Relaxed structures: Imma BaAg2(011) on Fm-3m Ag(111)

2 cells of BaAg2(011) on 8 of Ag(111), with [100] along [1-21]; the film is strained by +1.0% and −0.1% in the plane and −0.4% along its normal. The learned potential PET-MAD placed the film on the substrate, for up to three pairs of terminations. DFT then relaxed up to 6 Å on each side of the interface, with the rest of the substrate held and the rest of the film rigid, and the same atoms of each slab alone.

The interface (56 Ag and 8 Ba atoms), relaxed in r2SCAN+rVV10:
64
Lattice="0 5.0002 0 -11.5475 0 0 0 0 34.56" pbc="T T F"
Ag -11.546 1.666 6.653
Ag -8.659 1.666 6.653
Ag -5.772 1.666 6.653
Ag -2.886 1.666 6.653
Ag -10.103 4.166 6.653
Ag -7.216 4.166 6.653
Ag -4.329 4.166 6.653
Ag -1.442 4.166 6.653
Ag -10.103 2.496 9.012
Ag -7.216 2.496 9.012
Ag -4.329 2.496 9.012
Ag -1.442 2.496 9.012
Ag -11.546 4.996 9.012
Ag -8.659 4.996 9.012
Ag -5.773 4.996 9.012
Ag -2.886 4.996 9.012
Ag -10.104 0.833 11.362
Ag -7.217 0.833 11.362
Ag -4.33 0.833 11.362
Ag -1.443 0.833 11.362
Ag -8.661 3.334 11.362
Ag -5.774 3.334 11.362
Ag -2.887 3.334 11.362
Ag 0 3.334 11.362
Ag -0.006 1.639 13.701
Ag -8.657 1.69 13.699
Ag -5.784 1.676 13.72
Ag -2.894 1.657 13.732
Ag -1.428 4.138 13.715
Ag -10.099 4.165 13.737
Ag -7.207 4.184 13.705
Ag -4.334 4.177 13.696
Ag -5.734 0.047 16.12
Ag -8.635 0.079 16.055
Ag -10.138 2.443 16.066
Ag -1.458 2.368 16.097
Ag -4.366 2.544 16.069
Ag -7.237 2.619 16.093
Ag -11.514 4.94 16.131
Ag -2.866 4.904 16.057
Ag -7.121 1.099 18.371
Ag -1.348 3.877 18.381
Ag -0.191 1.37 18.658
Ag -5.972 3.607 18.65
Ba -3.632 1.236 18.943
Ba -9.4 3.739 18.946
Ag -10.278 1.244 21.084
Ag -4.503 3.739 21.079
Ba -6.877 1.237 21.832
Ba -1.107 3.735 21.834
Ag -3.507 1.232 22.257
Ag -9.283 3.747 22.259
Ba -10.027 1.234 24.464
Ba -4.254 3.734 24.464
Ag -1.916 1.238 24.591
Ag -7.69 3.738 24.591
Ag -6.643 1.24 25.56
Ag -0.869 3.74 25.56
Ag -4.113 1.238 26.862
Ag -9.887 3.738 26.862
Ag -8.799 1.237 27.475
Ag -3.025 3.737 27.475
Ba -0.732 1.236 27.907
Ba -6.505 3.736 27.907

The strained slab of Imma BaAg2(011) alone (16 Ag and 8 Ba atoms), relaxed in r2SCAN+rVV10:
24
Lattice="0 5.0002 0 -11.5475 0 0 0 0 22.4" pbc="T T F"
Ba -4.496 1.233 6.596
Ba -10.27 3.733 6.596
Ag -7.974 1.232 7.019
Ag -2.2 3.732 7.019
Ag -1.111 1.233 7.637
Ag -6.885 3.733 7.637
Ag -10.126 1.238 8.935
Ag -4.353 3.738 8.935
Ag -3.312 1.238 9.921
Ag -9.086 3.738 9.921
Ba -6.756 1.235 10.037
Ba -0.983 3.735 10.037
Ba -10.027 1.234 12.361
Ba -4.254 3.734 12.361
Ag -1.916 1.238 12.488
Ag -7.69 3.738 12.488
Ag -6.643 1.24 13.457
Ag -0.869 3.74 13.457
Ag -4.113 1.238 14.759
Ag -9.887 3.738 14.759
Ag -8.799 1.237 15.372
Ag -3.025 3.737 15.372
Ba -0.732 1.236 15.804
Ba -6.505 3.736 15.804
